Relaxed structures from a DFT study of COOH adsorbed on Ir(111) precovered with 1.9 (MeCp) per nm²

They can include metastable forms and reference structures, such as a clean host or a free molecule. Learned potentials proposed many of the starting structures, and made any amorphous part.

A slab (C19H22Ir150O2), relaxed in rev-vdW-DF2 with the first 100 atoms held:
193
Lattice="13.643 0 0 -6.8215 11.8152 0 0 0 27.5" pbc="T T F"
Ir 1.364 0.788 6
Ir 4.093 0.788 6
Ir 6.821 0.788 6
Ir 9.55 0.788 6
Ir 12.279 0.788 6
Ir 0 3.151 6
Ir 2.729 3.151 6
Ir 5.457 3.151 6
Ir 8.186 3.151 6
Ir 10.914 3.151 6
Ir -1.364 5.514 6
Ir 1.364 5.514 6
Ir 4.093 5.514 6
Ir 6.822 5.514 6
Ir 9.55 5.514 6
Ir -2.729 7.877 6
Ir 0 7.877 6
Ir 2.729 7.877 6
Ir 5.457 7.877 6
Ir 8.186 7.877 6
Ir -4.093 10.24 6
Ir -1.364 10.24 6
Ir 1.364 10.24 6
Ir 4.093 10.24 6
Ir 6.822 10.24 6
Ir 0 0 8.228
Ir 2.729 0 8.228
Ir 5.457 0 8.228
Ir 8.186 0 8.228
Ir 10.914 0 8.228
Ir -1.364 2.363 8.228
Ir 1.364 2.363 8.228
Ir 4.093 2.363 8.228
Ir 6.822 2.363 8.228
Ir 9.55 2.363 8.228
Ir -2.729 4.726 8.228
Ir 0 4.726 8.228
Ir 2.729 4.726 8.228
Ir 5.457 4.726 8.228
Ir 8.186 4.726 8.228
Ir -4.093 7.089 8.228
Ir -1.364 7.089 8.228
Ir 1.364 7.089 8.228
Ir 4.093 7.089 8.228
Ir 6.821 7.089 8.228
Ir -5.457 9.452 8.228
Ir -2.729 9.452 8.228
Ir 0 9.452 8.228
Ir 2.729 9.452 8.228
Ir 5.457 9.452 8.228
Ir 0 1.575 10.456
Ir 2.729 1.575 10.456
Ir 5.457 1.575 10.456
Ir 8.186 1.575 10.456
Ir 10.914 1.575 10.456
Ir -1.364 3.938 10.456
Ir 1.364 3.938 10.456
Ir 4.093 3.938 10.456
Ir 6.822 3.938 10.456
Ir 9.55 3.938 10.456
Ir -2.729 6.301 10.456
Ir 0 6.301 10.456
Ir 2.729 6.301 10.456
Ir 5.457 6.301 10.456
Ir 8.186 6.301 10.456
Ir -4.093 8.665 10.456
Ir -1.364 8.665 10.456
Ir 1.364 8.665 10.456
Ir 4.093 8.665 10.456
Ir 6.821 8.665 10.456
Ir -5.457 11.027 10.456
Ir -2.729 11.027 10.456
Ir 0 11.027 10.456
Ir 2.729 11.027 10.456
Ir 5.457 11.027 10.456
Ir 1.364 0.788 12.684
Ir 4.093 0.788 12.684
Ir 6.821 0.788 12.684
Ir 9.55 0.788 12.684
Ir 12.279 0.788 12.684
Ir 0 3.151 12.684
Ir 2.729 3.151 12.684
Ir 5.457 3.151 12.684
Ir 8.186 3.151 12.684
Ir 10.914 3.151 12.684
Ir -1.364 5.514 12.684
Ir 1.364 5.514 12.684
Ir 4.093 5.514 12.684
Ir 6.822 5.514 12.684
Ir 9.55 5.514 12.684
Ir -2.729 7.877 12.684
Ir 0 7.877 12.684
Ir 2.729 7.877 12.684
Ir 5.457 7.877 12.684
Ir 8.186 7.877 12.684
Ir -4.093 10.24 12.684
Ir -1.364 10.24 12.684
Ir 1.364 10.24 12.684
Ir 4.093 10.24 12.684
Ir 6.822 10.24 12.684
Ir 0 0.007 14.896
Ir 2.727 0.011 14.903
Ir 10.911 0.014 14.913
Ir -1.367 2.367 14.915
Ir 1.365 2.356 14.908
Ir 4.09 2.36 14.89
Ir 6.825 2.365 14.889
Ir 9.573 2.353 14.908
Ir -2.712 4.716 14.909
Ir -0.016 4.726 14.906
Ir 2.739 4.72 14.907
Ir 5.44 4.736 14.943
Ir 8.184 4.739 14.896
Ir -1.371 7.105 14.909
Ir 1.362 7.1 14.9
Ir 4.106 7.086 14.901
Ir 6.817 7.094 14.91
Ir 9.542 7.089 14.902
Ir -2.721 9.447 14.91
Ir 2.723 9.45 14.904
Ir -0.006 9.454 14.909
Ir 5.47 9.451 14.907
Ir 8.168 9.454 14.92
Ir -1.355 11.803 14.896
Ir 1.354 11.809 14.904
Ir 5.5 1.577 17.045
Ir 1.361 3.983 17.035
Ir 9.522 3.955 17.044
Ir 4.069 8.678 17.043
Ir -2.754 11.045 17.04
Ir 0.015 1.566 17.128
Ir 8.173 1.592 17.062
Ir 4.078 3.941 17.131
Ir 6.832 3.904 17.051
Ir -2.743 6.31 17.065
Ir 0.001 6.293 17.055
Ir 2.714 6.304 17.06
Ir -4.083 8.671 17.052
Ir -5.449 11.05 17.083
Ir 2.742 11.032 17.055
Ir 5.454 11.022 17.052
Ir 2.744 1.585 17.216
Ir 8.209 6.292 17.158
Ir 1.389 8.649 17.165
Ir 10.891 1.56 17.308
Ir -1.372 3.965 17.282
Ir 5.445 6.296 17.259
Ir -1.39 8.651 17.273
Ir 6.826 8.705 17.277
Ir 0.007 11.052 17.27
C 3.227 2.176 19.041
C -0.431 1.862 19.183
O 3.784 3.295 19.239
C 7.709 6.598 19.214
C 0.873 8.938 19.216
C 11.848 1.269 19.28
C -0.65 3.339 19.266
C -2.062 3.611 19.325
C 6.323 6.016 19.255
C 5.343 7.066 19.305
C 7.478 8.085 19.26
C -0.524 8.38 19.26
C 6.068 8.367 19.31
C -1.486 9.449 19.308
C 0.665 10.427 19.259
C -0.738 10.738 19.308
C 10.847 2.302 19.373
H 11.693 0.266 19.685
H 0.116 4.006 19.666
H 6.145 5.013 19.653
H 4.353 6.954 19.745
H -0.706 7.387 19.677
H 8.239 8.746 19.682
H 1.439 11.073 19.677
H 2.633 0.584 19.808
H 0.35 1.435 19.821
H 8.766 2.768 19.817
H -2.488 4.505 19.782
H 5.636 9.264 19.755
H -2.479 9.364 19.752
H -1.152 11.644 19.755
O 3.018 1.423 20.144
H 8.809 4.968 20.116
H 9.695 6.512 20.071
H 1.968 7.283 20.084
H 2.846 8.835 20.097
H 9.258 1.105 20.194
C 9.595 2.151 20.194
C 8.703 6.056 20.221
C 1.856 8.37 20.22
H 9.802 2.446 21.239
H 8.368 6.275 21.252
H 1.507 8.559 21.253

A slab (C19H22Ir150O2), relaxed in rev-vdW-DF2 with the first 100 atoms held:
193
Lattice="13.643 0 0 -6.8215 11.8152 0 0 0 27.5" pbc="T T F"
Ir 1.364 0.788 6
Ir 4.093 0.788 6
Ir 6.821 0.788 6
Ir 9.55 0.788 6
Ir 12.279 0.788 6
Ir 0 3.151 6
Ir 2.729 3.151 6
Ir 5.457 3.151 6
Ir 8.186 3.151 6
Ir 10.914 3.151 6
Ir -1.364 5.514 6
Ir 1.364 5.514 6
Ir 4.093 5.514 6
Ir 6.822 5.514 6
Ir 9.55 5.514 6
Ir -2.729 7.877 6
Ir 0 7.877 6
Ir 2.729 7.877 6
Ir 5.457 7.877 6
Ir 8.186 7.877 6
Ir -4.093 10.24 6
Ir -1.364 10.24 6
Ir 1.364 10.24 6
Ir 4.093 10.24 6
Ir 6.822 10.24 6
Ir 0 0 8.228
Ir 2.729 0 8.228
Ir 5.457 0 8.228
Ir 8.186 0 8.228
Ir 10.914 0 8.228
Ir -1.364 2.363 8.228
Ir 1.364 2.363 8.228
Ir 4.093 2.363 8.228
Ir 6.822 2.363 8.228
Ir 9.55 2.363 8.228
Ir -2.729 4.726 8.228
Ir 0 4.726 8.228
Ir 2.729 4.726 8.228
Ir 5.457 4.726 8.228
Ir 8.186 4.726 8.228
Ir -4.093 7.089 8.228
Ir -1.364 7.089 8.228
Ir 1.364 7.089 8.228
Ir 4.093 7.089 8.228
Ir 6.821 7.089 8.228
Ir -5.457 9.452 8.228
Ir -2.729 9.452 8.228
Ir 0 9.452 8.228
Ir 2.729 9.452 8.228
Ir 5.457 9.452 8.228
Ir 0 1.575 10.456
Ir 2.729 1.575 10.456
Ir 5.457 1.575 10.456
Ir 8.186 1.575 10.456
Ir 10.914 1.575 10.456
Ir -1.364 3.938 10.456
Ir 1.364 3.938 10.456
Ir 4.093 3.938 10.456
Ir 6.822 3.938 10.456
Ir 9.55 3.938 10.456
Ir -2.729 6.301 10.456
Ir 0 6.301 10.456
Ir 2.729 6.301 10.456
Ir 5.457 6.301 10.456
Ir 8.186 6.301 10.456
Ir -4.093 8.665 10.456
Ir -1.364 8.665 10.456
Ir 1.364 8.665 10.456
Ir 4.093 8.665 10.456
Ir 6.821 8.665 10.456
Ir -5.457 11.027 10.456
Ir -2.729 11.027 10.456
Ir 0 11.027 10.456
Ir 2.729 11.027 10.456
Ir 5.457 11.027 10.456
Ir 1.364 0.788 12.684
Ir 4.093 0.788 12.684
Ir 6.821 0.788 12.684
Ir 9.55 0.788 12.684
Ir 12.279 0.788 12.684
Ir 0 3.151 12.684
Ir 2.729 3.151 12.684
Ir 5.457 3.151 12.684
Ir 8.186 3.151 12.684
Ir 10.914 3.151 12.684
Ir -1.364 5.514 12.684
Ir 1.364 5.514 12.684
Ir 4.093 5.514 12.684
Ir 6.822 5.514 12.684
Ir 9.55 5.514 12.684
Ir -2.729 7.877 12.684
Ir 0 7.877 12.684
Ir 2.729 7.877 12.684
Ir 5.457 7.877 12.684
Ir 8.186 7.877 12.684
Ir -4.093 10.24 12.684
Ir -1.364 10.24 12.684
Ir 1.364 10.24 12.684
Ir 4.093 10.24 12.684
Ir 6.822 10.24 12.684
Ir 2.723 0.002 14.905
Ir 5.447 0.003 14.908
Ir -1.357 2.376 14.92
Ir 1.379 2.371 14.924
Ir 4.075 2.369 14.932
Ir 6.817 2.363 14.895
Ir 9.554 2.369 14.896
Ir -2.723 4.727 14.911
Ir -0.002 4.71 14.941
Ir 2.73 4.725 14.889
Ir 5.448 4.721 14.901
Ir 8.196 4.722 14.902
Ir -4.074 7.085 14.917
Ir -1.374 7.081 14.894
Ir 1.361 7.094 14.896
Ir 4.102 7.105 14.895
Ir 6.821 7.087 14.889
Ir 5.442 9.449 14.9
Ir -5.463 9.467 14.907
Ir -2.728 9.459 14.898
Ir 0.006 9.456 14.895
Ir 2.733 9.459 14.908
Ir -6.811 11.81 14.909
Ir 1.383 11.813 14.915
Ir 4.076 11.809 14.911
Ir 0.018 6.324 17.044
Ir 2.73 6.322 17.018
Ir 5.464 11.032 17.04
Ir -0.025 1.572 17.051
Ir 5.494 1.591 17.061
Ir 8.176 1.592 17.076
Ir 10.909 1.564 17.054
Ir 6.813 3.937 17.083
Ir 1.376 3.953 17.112
Ir 5.482 6.305 17.07
Ir 8.154 6.312 17.052
Ir -4.098 8.642 17.051
Ir 6.815 8.638 17.063
Ir -1.362 8.676 17.058
Ir 1.335 8.655 17.131
Ir -2.696 11.007 17.146
Ir -0.019 11.047 17.052
Ir 9.515 3.931 17.161
Ir 4.091 3.963 17.213
Ir 2.73 1.548 17.255
Ir -1.362 3.914 17.276
Ir -2.739 6.332 17.263
Ir 4.11 8.653 17.276
Ir -5.48 10.982 17.255
Ir 2.72 11.057 17.315
C 3.352 4.194 19.034
O 2.1 4.17 19.235
C 10.01 4.246 19.22
C 1.818 8.898 19.182
C -4.572 10.649 19.238
C -3.194 11.248 19.204
C 3.376 0.914 19.259
C 1.964 1.177 19.307
C 11.399 3.669 19.271
C -1.262 4.72 19.307
C 10.242 5.733 19.257
C -1.993 6.017 19.301
C 3.197 8.323 19.263
C 4.159 9.39 19.325
C 2.016 10.376 19.287
C -5.565 11.687 19.305
C 3.418 10.691 19.38
H -4.729 9.639 19.625
H 4.129 1.581 19.683
H 1.526 2.075 19.74
H 11.574 2.677 19.689
H -0.265 4.623 19.74
H 9.477 6.397 19.668
H -1.56 6.919 19.736
H 3.379 7.321 19.656
H 1.241 11.024 19.702
H 5.036 4.426 19.806
H 1.045 8.443 19.812
H 5.147 9.29 19.78
H -6.548 11.568 19.762
H 11.766 0.338 19.863
H -2.038 9.614 20.037
H 8.804 2.642 20.061
H 8.037 4.238 20.099
O 4.109 4.395 20.132
H -1.214 11.19 20.074
C 10.774 0.009 20.211
H 10.096 0.872 20.174
C 8.997 3.714 20.216
C -2.189 10.694 20.194
H -2.538 10.854 21.232
H 9.356 3.864 21.253
H 4.045 11.496 21.262

A slab (C19H22Ir150O2), relaxed in rev-vdW-DF2 with the first 100 atoms held:
193
Lattice="13.643 0 0 -6.8215 11.8152 0 0 0 27.5" pbc="T T F"
Ir 1.364 0.788 6
Ir 4.093 0.788 6
Ir 6.821 0.788 6
Ir 9.55 0.788 6
Ir 12.279 0.788 6
Ir 0 3.151 6
Ir 2.729 3.151 6
Ir 5.457 3.151 6
Ir 8.186 3.151 6
Ir 10.914 3.151 6
Ir -1.364 5.514 6
Ir 1.364 5.514 6
Ir 4.093 5.514 6
Ir 6.822 5.514 6
Ir 9.55 5.514 6
Ir -2.729 7.877 6
Ir 0 7.877 6
Ir 2.729 7.877 6
Ir 5.457 7.877 6
Ir 8.186 7.877 6
Ir -4.093 10.24 6
Ir -1.364 10.24 6
Ir 1.364 10.24 6
Ir 4.093 10.24 6
Ir 6.822 10.24 6
Ir 0 0 8.228
Ir 2.729 0 8.228
Ir 5.457 0 8.228
Ir 8.186 0 8.228
Ir 10.914 0 8.228
Ir -1.364 2.363 8.228
Ir 1.364 2.363 8.228
Ir 4.093 2.363 8.228
Ir 6.822 2.363 8.228
Ir 9.55 2.363 8.228
Ir -2.729 4.726 8.228
Ir 0 4.726 8.228
Ir 2.729 4.726 8.228
Ir 5.457 4.726 8.228
Ir 8.186 4.726 8.228
Ir -4.093 7.089 8.228
Ir -1.364 7.089 8.228
Ir 1.364 7.089 8.228
Ir 4.093 7.089 8.228
Ir 6.821 7.089 8.228
Ir -5.457 9.452 8.228
Ir -2.729 9.452 8.228
Ir 0 9.452 8.228
Ir 2.729 9.452 8.228
Ir 5.457 9.452 8.228
Ir 0 1.575 10.456
Ir 2.729 1.575 10.456
Ir 5.457 1.575 10.456
Ir 8.186 1.575 10.456
Ir 10.914 1.575 10.456
Ir -1.364 3.938 10.456
Ir 1.364 3.938 10.456
Ir 4.093 3.938 10.456
Ir 6.822 3.938 10.456
Ir 9.55 3.938 10.456
Ir -2.729 6.301 10.456
Ir 0 6.301 10.456
Ir 2.729 6.301 10.456
Ir 5.457 6.301 10.456
Ir 8.186 6.301 10.456
Ir -4.093 8.665 10.456
Ir -1.364 8.665 10.456
Ir 1.364 8.665 10.456
Ir 4.093 8.665 10.456
Ir 6.821 8.665 10.456
Ir -5.457 11.027 10.456
Ir -2.729 11.027 10.456
Ir 0 11.027 10.456
Ir 2.729 11.027 10.456
Ir 5.457 11.027 10.456
Ir 1.364 0.788 12.684
Ir 4.093 0.788 12.684
Ir 6.821 0.788 12.684
Ir 9.55 0.788 12.684
Ir 12.279 0.788 12.684
Ir 0 3.151 12.684
Ir 2.729 3.151 12.684
Ir 5.457 3.151 12.684
Ir 8.186 3.151 12.684
Ir 10.914 3.151 12.684
Ir -1.364 5.514 12.684
Ir 1.364 5.514 12.684
Ir 4.093 5.514 12.684
Ir 6.822 5.514 12.684
Ir 9.55 5.514 12.684
Ir -2.729 7.877 12.684
Ir 0 7.877 12.684
Ir 2.729 7.877 12.684
Ir 5.457 7.877 12.684
Ir 8.186 7.877 12.684
Ir -4.093 10.24 12.684
Ir -1.364 10.24 12.684
Ir 1.364 10.24 12.684
Ir 4.093 10.24 12.684
Ir 6.822 10.24 12.684
Ir 2.715 0.001 14.914
Ir 8.182 0.001 14.907
Ir 10.911 0.002 14.901
Ir 6.834 2.349 14.904
Ir -1.363 2.373 14.899
Ir 1.365 2.369 14.896
Ir 4.097 2.379 14.917
Ir 9.538 2.353 14.901
Ir -2.727 4.721 14.89
Ir -0.003 4.719 14.911
Ir 2.728 4.728 14.912
Ir 5.437 4.718 14.905
Ir 8.183 4.727 14.889
Ir -4.081 7.091 14.935
Ir -1.372 7.081 14.907
Ir 1.379 7.089 14.909
Ir 4.079 7.079 14.911
Ir 6.813 7.107 14.911
Ir 5.477 9.446 14.906
Ir -5.46 9.456 14.907
Ir -2.731 9.454 14.896
Ir -0.005 9.469 14.911
Ir 2.732 9.459 14.895
Ir -6.802 11.809 14.917
Ir -1.351 11.806 14.913
Ir 5.442 1.584 17.046
Ir 10.939 1.587 17.049
Ir 0 6.343 17.037
Ir 5.435 11.044 17.046
Ir -0.017 1.597 17.07
Ir 2.731 1.565 17.058
Ir 1.348 3.919 17.128
Ir 6.83 3.948 17.056
Ir 9.501 3.941 17.055
Ir -2.728 6.307 17.135
Ir 5.476 6.306 17.052
Ir 8.171 6.265 17.051
Ir -4.08 8.666 17.122
Ir -1.373 8.665 17.07
Ir 1.368 8.654 17.051
Ir 4.085 8.678 17.057
Ir -2.717 11.034 17.053
Ir 2.755 11.016 17.135
Ir -1.386 3.948 17.216
Ir 8.187 1.6 17.303
Ir 4.106 3.932 17.291
Ir 2.719 6.34 17.293
Ir 6.801 8.659 17.285
Ir -0.021 11.016 17.285
Ir -5.456 11.068 17.302
C -1.855 4.553 19.041
C 1.816 4.181 19.183
O -2.411 5.673 19.236
C -4.541 8.898 19.181
C 2.274 11.272 19.183
C 8.909 0.936 19.28
C 3.211 3.646 19.277
C 4.139 4.743 19.326
C 1.968 5.663 19.268
C 7.71 8.358 19.271
C 6.777 9.452 19.325
C -4.7 10.378 19.277
C 0.89 10.707 19.267
C -0.063 11.781 19.329
C 7.509 1.263 19.373
C 3.361 6.023 19.361
C -6.094 10.736 19.368
H 9.688 1.583 19.691
H 3.413 2.654 19.687
H 1.168 6.292 19.666
H 7.515 7.363 19.675
H 0.701 9.706 19.659
H -3.903 11.012 19.672
H -1.252 2.969 19.817
H 1.056 3.722 19.826
H 5.13 4.692 19.779
H -3.765 8.418 19.789
H 5.789 9.395 19.786
H 3.047 10.818 19.817
H -1.051 11.696 19.787
H 12.841 0.358 19.886
H 5.933 2.627 19.925
H 4.913 7.407 19.923
H 7.575 3.317 20.047
H 3.264 8.079 20.024
H 0.869 0.954 20.08
O -1.634 3.811 20.149
C 0.218 0.074 20.191
C 6.976 2.406 20.192
C 3.871 7.175 20.182
H 7.007 2.132 21.264
H 3.833 6.909 21.255
H -6.626 11.601 21.259

A slab (C19H22Ir150O2), relaxed in rev-vdW-DF2 with the first 100 atoms held:
193
Lattice="13.643 0 0 -6.8215 11.8152 0 0 0 27.5" pbc="T T F"
Ir 1.364 0.788 6
Ir 4.093 0.788 6
Ir 6.821 0.788 6
Ir 9.55 0.788 6
Ir 12.279 0.788 6
Ir 0 3.151 6
Ir 2.729 3.151 6
Ir 5.457 3.151 6
Ir 8.186 3.151 6
Ir 10.914 3.151 6
Ir -1.364 5.514 6
Ir 1.364 5.514 6
Ir 4.093 5.514 6
Ir 6.822 5.514 6
Ir 9.55 5.514 6
Ir -2.729 7.877 6
Ir 0 7.877 6
Ir 2.729 7.877 6
Ir 5.457 7.877 6
Ir 8.186 7.877 6
Ir -4.093 10.24 6
Ir -1.364 10.24 6
Ir 1.364 10.24 6
Ir 4.093 10.24 6
Ir 6.822 10.24 6
Ir 0 0 8.228
Ir 2.729 0 8.228
Ir 5.457 0 8.228
Ir 8.186 0 8.228
Ir 10.914 0 8.228
Ir -1.364 2.363 8.228
Ir 1.364 2.363 8.228
Ir 4.093 2.363 8.228
Ir 6.822 2.363 8.228
Ir 9.55 2.363 8.228
Ir -2.729 4.726 8.228
Ir 0 4.726 8.228
Ir 2.729 4.726 8.228
Ir 5.457 4.726 8.228
Ir 8.186 4.726 8.228
Ir -4.093 7.089 8.228
Ir -1.364 7.089 8.228
Ir 1.364 7.089 8.228
Ir 4.093 7.089 8.228
Ir 6.821 7.089 8.228
Ir -5.457 9.452 8.228
Ir -2.729 9.452 8.228
Ir 0 9.452 8.228
Ir 2.729 9.452 8.228
Ir 5.457 9.452 8.228
Ir 0 1.575 10.456
Ir 2.729 1.575 10.456
Ir 5.457 1.575 10.456
Ir 8.186 1.575 10.456
Ir 10.914 1.575 10.456
Ir -1.364 3.938 10.456
Ir 1.364 3.938 10.456
Ir 4.093 3.938 10.456
Ir 6.822 3.938 10.456
Ir 9.55 3.938 10.456
Ir -2.729 6.301 10.456
Ir 0 6.301 10.456
Ir 2.729 6.301 10.456
Ir 5.457 6.301 10.456
Ir 8.186 6.301 10.456
Ir -4.093 8.665 10.456
Ir -1.364 8.665 10.456
Ir 1.364 8.665 10.456
Ir 4.093 8.665 10.456
Ir 6.821 8.665 10.456
Ir -5.457 11.027 10.456
Ir -2.729 11.027 10.456
Ir 0 11.027 10.456
Ir 2.729 11.027 10.456
Ir 5.457 11.027 10.456
Ir 1.364 0.788 12.684
Ir 4.093 0.788 12.684
Ir 6.821 0.788 12.684
Ir 9.55 0.788 12.684
Ir 12.279 0.788 12.684
Ir 0 3.151 12.684
Ir 2.729 3.151 12.684
Ir 5.457 3.151 12.684
Ir 8.186 3.151 12.684
Ir 10.914 3.151 12.684
Ir -1.364 5.514 12.684
Ir 1.364 5.514 12.684
Ir 4.093 5.514 12.684
Ir 6.822 5.514 12.684
Ir 9.55 5.514 12.684
Ir -2.729 7.877 12.684
Ir 0 7.877 12.684
Ir 2.729 7.877 12.684
Ir 5.457 7.877 12.684
Ir 8.186 7.877 12.684
Ir -4.093 10.24 12.684
Ir -1.364 10.24 12.684
Ir 1.364 10.24 12.684
Ir 4.093 10.24 12.684
Ir 6.822 10.24 12.684
Ir 5.447 0.015 14.916
Ir 8.183 0.005 14.89
Ir 10.916 0.002 14.888
Ir -1.364 2.375 14.9
Ir 1.363 2.366 14.89
Ir 4.105 2.356 14.909
Ir 6.816 2.366 14.907
Ir 9.542 2.359 14.886
Ir -2.727 4.723 14.888
Ir -0.01 4.731 14.915
Ir 2.731 4.748 14.927
Ir 5.469 4.72 14.904
Ir 8.168 4.728 14.914
Ir -4.074 7.096 14.948
Ir -1.367 7.079 14.921
Ir 1.368 7.092 14.908
Ir 4.081 7.083 14.904
Ir 6.826 7.095 14.895
Ir -2.738 9.444 14.907
Ir 2.717 9.443 14.9
Ir 5.466 9.449 14.905
Ir -5.451 9.452 14.913
Ir 0.012 9.451 14.91
Ir -6.797 11.811 14.921
Ir -4.1 11.807 14.897
Ir 4.074 3.946 17.047
Ir 9.54 3.925 17.024
Ir -1.37 8.684 17.048
Ir 4.12 8.683 17.045
Ir -2.724 11.041 17.049
Ir -0.005 11.018 17.048
Ir 5.424 11.044 17.046
Ir -0.003 1.6 17.084
Ir 2.704 1.584 17.064
Ir 10.914 1.563 17.064
Ir 1.367 3.901 17.057
Ir -2.725 6.294 17.123
Ir 0.024 6.312 17.133
Ir 5.466 6.311 17.06
Ir 8.172 6.288 17.058
Ir 2.739 11.055 17.06
Ir 8.21 1.558 17.15
Ir -1.386 3.937 17.227
Ir 6.796 8.661 17.16
Ir 5.436 1.56 17.276
Ir 6.827 3.964 17.275
Ir 2.751 6.28 17.303
Ir -4.08 8.659 17.258
Ir 1.365 8.71 17.254
Ir -5.487 11.065 17.313
C -1.915 4.507 19.044
C 7.725 1.843 19.211
O -2.511 5.609 19.236
C 0.525 6.639 19.193
C 7.344 8.938 19.203
C 6.33 1.283 19.26
C 5.364 2.349 19.312
C 7.518 3.332 19.261
C 6.113 3.639 19.312
C 1.91 6.068 19.33
C 2.857 7.155 19.313
C 0.702 8.121 19.256
C 2.104 8.439 19.289
C 8.72 8.351 19.26
C -3.95 9.409 19.303
C 7.542 10.427 19.337
C -4.686 10.702 19.33
H 8.909 7.346 19.644
H 6.151 0.287 19.671
H 1.507 3.971 19.716
H 8.294 3.983 19.672
H -0.078 8.772 19.657
H -2.952 9.305 19.731
H 2.521 9.353 19.715
H 5.521 11.117 19.725
H 4.374 2.261 19.761
H -1.232 2.963 19.835
H 5.701 4.543 19.764
H -0.249 6.216 19.844
H 3.85 7.089 19.762
H -4.252 11.596 19.783
H 6.583 8.488 19.854
H 8.83 0.182 20.057
H -0.029 0.503 20.061
H 9.714 1.725 20.066
H 3.175 4.479 20.075
C 2.124 4.8 20.107
C 6.548 11.248 20.11
C 8.722 1.268 20.2
O -1.67 3.782 20.155
H 8.387 1.456 21.237
H 1.831 4.97 21.16
H 6.561 10.924 21.167
